Relaxed surfaces of MnCo3Ge2 (P-3m1)

Miller indices refer to the conventional cell with roughly a = 4.0 Å, c = 5.2 Å. A slab's termination, or an adsorbate's site, needn't be the most stable one. Unless it was free, the lattice is the bulk crystal's, which may come from another functional.

A (0001) slab (12 Co, 8 Ge and 4 Mn atoms, net moment 27.4 μB), relaxed in r2SCAN:
24
Lattice="4.0182 0 0 0 6.9597 0 0 0 24.3307" pbc="T T F"
Co 0 6.946 7.379
Ge 2.009 1.251 8.004
Ge 0 4.595 8.1
Co 0 2.271 8.742
Co 2.009 5.871 8.718
Mn 2.009 3.496 9.525
Mn 0 6.949 9.764
Co 2.009 1.179 10.543
Co 0 4.624 10.555
Ge 0 2.32 11.166
Ge 2.009 5.8 11.165
Co 2.009 3.479 12.1
Co 0 0.001 12.231
Ge 2.009 1.16 13.164
Ge 0 4.639 13.166
Co 0 2.301 13.787
Co 2.009 5.815 13.775
Mn 2.009 3.49 14.566
Mn 0 6.944 14.806
Co 2.009 1.209 15.588
Co 0 4.569 15.613
Ge 2.009 5.844 16.231
Ge 0 2.229 16.326
Co 2.009 3.493 16.952

A (0001) slab with H added as an adsorbate (24 Co, 16 Ge, 1 H and 8 Mn atoms, net moment 54.3 μB), relaxed in r2SCAN with the first 26 atoms held:
49
Lattice="4.0182 6.9597 0 -4.0182 6.9597 0 0 0 24.3307" pbc="T T F"
Co 0 6.946 6.129
Co 0 13.906 6.129
Ge 0 4.595 6.85
Ge -2.009 8.21 6.754
Ge 2.009 8.21 6.754
Ge 0 11.555 6.85
Co 0 2.271 7.492
Co -2.009 5.871 7.468
Co 2.009 5.871 7.468
Co 0 9.231 7.492
Mn -2.009 3.496 8.275
Mn 2.009 3.496 8.275
Mn 0 6.949 8.514
Mn 0 13.909 8.514
Co 0 4.624 9.305
Co -2.009 8.139 9.293
Co 2.009 8.139 9.293
Co 0 11.584 9.305
Ge 0 2.32 9.916
Ge -2.009 5.8 9.915
Ge 2.009 5.8 9.915
Ge 0 9.279 9.916
Co -2.009 3.479 10.85
Co 2.009 3.479 10.85
Co 0 0.001 10.981
Co 0 6.961 10.981
Ge -0.002 4.644 11.941
Ge -2.004 8.121 11.915
Ge 2.002 8.124 11.917
Ge 0.001 11.591 11.906
Co 0.001 2.305 12.54
Co -2.012 5.814 12.536
Co 2.011 5.816 12.522
Co -0.003 9.263 12.555
Mn -2.004 3.49 13.323
Mn 2.001 3.496 13.335
Mn 0.003 13.911 13.527
Mn -0.002 6.936 13.562
Co -2.017 8.16 14.341
Co 1.986 8.167 14.341
Co 0.011 11.539 14.342
Co -0.049 4.584 14.461
Ge -0.002 2.181 15.045
Ge -2.064 5.863 14.999
Ge 2.091 5.853 14.95
Ge -0.037 9.221 15.078
Co 1.966 3.528 15.704
Co 1.994 10.438 15.713
H 0.66 4.416 16.025

A (0001) slab with H added as an adsorbate (24 Co, 16 Ge, 1 H and 8 Mn atoms, net moment 54.4 μB), relaxed in r2SCAN with the first 26 atoms held:
49
Lattice="4.0182 6.9597 0 -4.0182 6.9597 0 0 0 24.3307" pbc="T T F"
Co 0 6.946 6.129
Co 0 13.906 6.129
Ge 0 4.595 6.85
Ge -2.009 8.21 6.754
Ge 2.009 8.21 6.754
Ge 0 11.555 6.85
Co 0 2.271 7.492
Co -2.009 5.871 7.468
Co 2.009 5.871 7.468
Co 0 9.231 7.492
Mn -2.009 3.496 8.275
Mn 2.009 3.496 8.275
Mn 0 6.949 8.514
Mn 0 13.909 8.514
Co 0 4.624 9.305
Co -2.009 8.139 9.293
Co 2.009 8.139 9.293
Co 0 11.584 9.305
Ge 0 2.32 9.916
Ge -2.009 5.8 9.915
Ge 2.009 5.8 9.915
Ge 0 9.279 9.916
Co -2.009 3.479 10.85
Co 2.009 3.479 10.85
Co 0 0.001 10.981
Co 0 6.961 10.981
Ge 0 4.641 11.901
Ge -2.011 8.118 11.922
Ge 2.011 8.118 11.922
Ge 0 11.609 11.917
Co 0 2.307 12.54
Co -2.007 5.817 12.55
Co 2.007 5.817 12.55
Co 0 9.265 12.531
Mn -1.997 10.449 13.327
Mn 1.997 10.449 13.327
Mn 0 6.961 13.543
Mn 0 0.01 13.56
Co 0 4.556 14.307
Co -1.997 8.169 14.345
Co 1.997 8.169 14.345
Co 0 11.595 14.353
Ge -1.907 5.85 15.019
Ge 1.907 5.85 15.019
Ge 0 2.239 15.069
Ge 0 9.242 15.054
H 0 12.905 15.189
Co -1.986 3.489 15.72
Co 1.986 3.489 15.72

A (0001) slab with H added as an adsorbate (24 Co, 16 Ge, 1 H and 8 Mn atoms, net moment 55.2 μB), relaxed in r2SCAN with the first 26 atoms held:
49
Lattice="4.0182 6.9597 0 -4.0182 6.9597 0 0 0 24.3307" pbc="T T F"
Co 0 6.946 6.129
Co 0 13.906 6.129
Ge 0 4.595 6.85
Ge -2.009 8.21 6.754
Ge 2.009 8.21 6.754
Ge 0 11.555 6.85
Co 0 2.271 7.492
Co -2.009 5.871 7.468
Co 2.009 5.871 7.468
Co 0 9.231 7.492
Mn -2.009 3.496 8.275
Mn 2.009 3.496 8.275
Mn 0 6.949 8.514
Mn 0 13.909 8.514
Co 0 4.624 9.305
Co -2.009 8.139 9.293
Co 2.009 8.139 9.293
Co 0 11.584 9.305
Ge 0 2.32 9.916
Ge -2.009 5.8 9.915
Ge 2.009 5.8 9.915
Ge 0 9.279 9.916
Co -2.009 3.479 10.85
Co 2.009 3.479 10.85
Co 0 0.001 10.981
Co 0 6.961 10.981
Ge 0 4.639 11.921
Ge -2.003 8.125 11.921
Ge 2.003 8.125 11.921
Ge 0 11.591 11.918
Co -2.006 5.818 12.531
Co 2.006 5.818 12.531
Co 0 2.308 12.56
Co 0 9.257 12.567
Mn -2.012 3.497 13.332
Mn 2.012 3.497 13.332
Mn 0 13.9 13.52
Mn 0 6.932 13.586
Co -1.991 8.169 14.349
Co 1.991 8.169 14.349
Co 0 11.546 14.377
Co 0 4.551 14.496
Ge -2.053 5.868 14.976
Ge 2.053 5.868 14.976
Ge 0 2.099 15.068
Ge 0 9.241 15.096
Co -1.917 3.511 15.725
Co 1.917 3.511 15.725
H 0 4.239 16.075

A (0001) slab with N added as an adsorbate (24 Co, 16 Ge, 8 Mn and 1 N atoms, net moment 53.5 μB), relaxed in r2SCAN with the first 26 atoms held:
49
Lattice="4.0182 6.9597 0 -4.0182 6.9597 0 0 0 24.3307" pbc="T T F"
Co 0 6.946 6.129
Co 0 13.906 6.129
Ge 0 4.595 6.85
Ge -2.009 8.21 6.754
Ge 2.009 8.21 6.754
Ge 0 11.555 6.85
Co 0 2.271 7.492
Co -2.009 5.871 7.468
Co 2.009 5.871 7.468
Co 0 9.231 7.492
Mn -2.009 3.496 8.275
Mn 2.009 3.496 8.275
Mn 0 6.949 8.514
Mn 0 13.909 8.514
Co 0 4.624 9.305
Co -2.009 8.139 9.293
Co 2.009 8.139 9.293
Co 0 11.584 9.305
Ge 0 2.32 9.916
Ge -2.009 5.8 9.915
Ge 2.009 5.8 9.915
Ge 0 9.279 9.916
Co -2.009 3.479 10.85
Co 2.009 3.479 10.85
Co 0 0.001 10.981
Co 0 6.961 10.981
Ge 0 4.628 11.893
Ge -2.004 8.126 11.894
Ge 2.004 8.126 11.894
Ge 0 11.58 11.881
Co 0 2.306 12.543
Co -2.011 5.808 12.501
Co 2.011 5.808 12.501
Co 0 9.256 12.543
Mn -2.007 3.483 13.358
Mn 2.007 3.483 13.358
Mn 0 6.932 13.534
Mn 0 13.903 13.476
Co -1.977 8.141 14.312
Co 1.977 8.141 14.312
Co 0 11.576 14.286
Co 0 4.591 14.37
Ge -2.108 5.847 14.936
Ge 2.108 5.847 14.936
Ge 0 1.967 15.034
Ge 0 9.333 15.036
Co -1.841 3.54 15.755
Co 1.841 3.54 15.755
N 0 3.604 16.035

A (0001) slab with N added as an adsorbate (24 Co, 16 Ge, 8 Mn and 1 N atoms, net moment 54.5 μB), relaxed in r2SCAN with the first 26 atoms held:
49
Lattice="4.0182 6.9597 0 -4.0182 6.9597 0 0 0 24.3307" pbc="T T F"
Co 0 6.946 6.129
Co 0 13.906 6.129
Ge 0 4.595 6.85
Ge -2.009 8.21 6.754
Ge 2.009 8.21 6.754
Ge 0 11.555 6.85
Co 0 2.271 7.492
Co -2.009 5.871 7.468
Co 2.009 5.871 7.468
Co 0 9.231 7.492
Mn -2.009 3.496 8.275
Mn 2.009 3.496 8.275
Mn 0 6.949 8.514
Mn 0 13.909 8.514
Co 0 4.624 9.305
Co -2.009 8.139 9.293
Co 2.009 8.139 9.293
Co 0 11.584 9.305
Ge 0 2.32 9.916
Ge -2.009 5.8 9.915
Ge 2.009 5.8 9.915
Ge 0 9.279 9.916
Co -2.009 3.479 10.85
Co 2.009 3.479 10.85
Co 0 0.001 10.981
Co 0 6.961 10.981
Ge 0.012 4.645 11.925
Ge -2.005 8.128 11.903
Ge 2.008 8.12 11.887
Ge -0.005 11.598 11.892
Co -0.004 2.303 12.528
Co -2.009 5.825 12.52
Co 0.01 9.272 12.535
Co 2.013 5.814 12.569
Mn -1.99 3.52 13.323
Mn 2.007 3.481 13.348
Mn 0.001 6.944 13.531
Mn 0.006 13.904 13.514
Co -2.015 8.121 14.318
Co 2.001 8.216 14.291
Co -0.007 11.537 14.315
Co 0.006 4.592 14.433
Ge 0.005 2.157 15.028
Ge -2.073 5.83 14.983
Ge 2.196 6.026 15.037
Ge -0.042 9.184 15.033
Co 1.98 10.394 15.717
Co 1.945 3.391 15.776
N 1.051 4.939 15.984

A (0001) slab (24 Co, 16 Ge and 8 Mn atoms, net moment 54.7 μB), relaxed in r2SCAN with the first 26 atoms held:
48
Lattice="4.0182 6.9597 0 -4.0182 6.9597 0 0 0 24.3307" pbc="T T F"
Co 0 6.946 6.129
Co 0 13.906 6.129
Ge 0 4.595 6.85
Ge -2.009 8.21 6.754
Ge 2.009 8.21 6.754
Ge 0 11.555 6.85
Co 0 2.271 7.492
Co -2.009 5.871 7.468
Co 2.009 5.871 7.468
Co 0 9.231 7.492
Mn -2.009 3.496 8.275
Mn 2.009 3.496 8.275
Mn 0 6.949 8.514
Mn 0 13.909 8.514
Co 0 4.624 9.305
Co -2.009 8.139 9.293
Co 2.009 8.139 9.293
Co 0 11.584 9.305
Ge 0 2.32 9.916
Ge -2.009 5.8 9.915
Ge 2.009 5.8 9.915
Ge 0 9.279 9.916
Co -2.009 3.479 10.85
Co 2.009 3.479 10.85
Co 0 0.001 10.981
Co 0 6.961 10.981
Ge 0 4.64 11.916
Ge -2.009 8.12 11.917
Ge 2.009 8.12 11.917
Ge 0 11.6 11.917
Co 0 2.301 12.542
Co -2.009 5.817 12.529
Co 2.009 5.817 12.529
Co 0 9.262 12.54
Mn -2.008 3.492 13.319
Mn 2.008 3.492 13.319
Mn 0 6.944 13.559
Mn 0 13.904 13.563
Co -2.009 8.169 14.341
Co 2.009 8.169 14.341
Co 0 4.57 14.364
Co 0 11.528 14.365
Ge -2.008 5.847 14.989
Ge 2.008 5.847 14.989
Ge 0 2.23 15.077
Ge 0 9.19 15.076
Co -2.009 3.494 15.705
Co 2.009 3.494 15.705
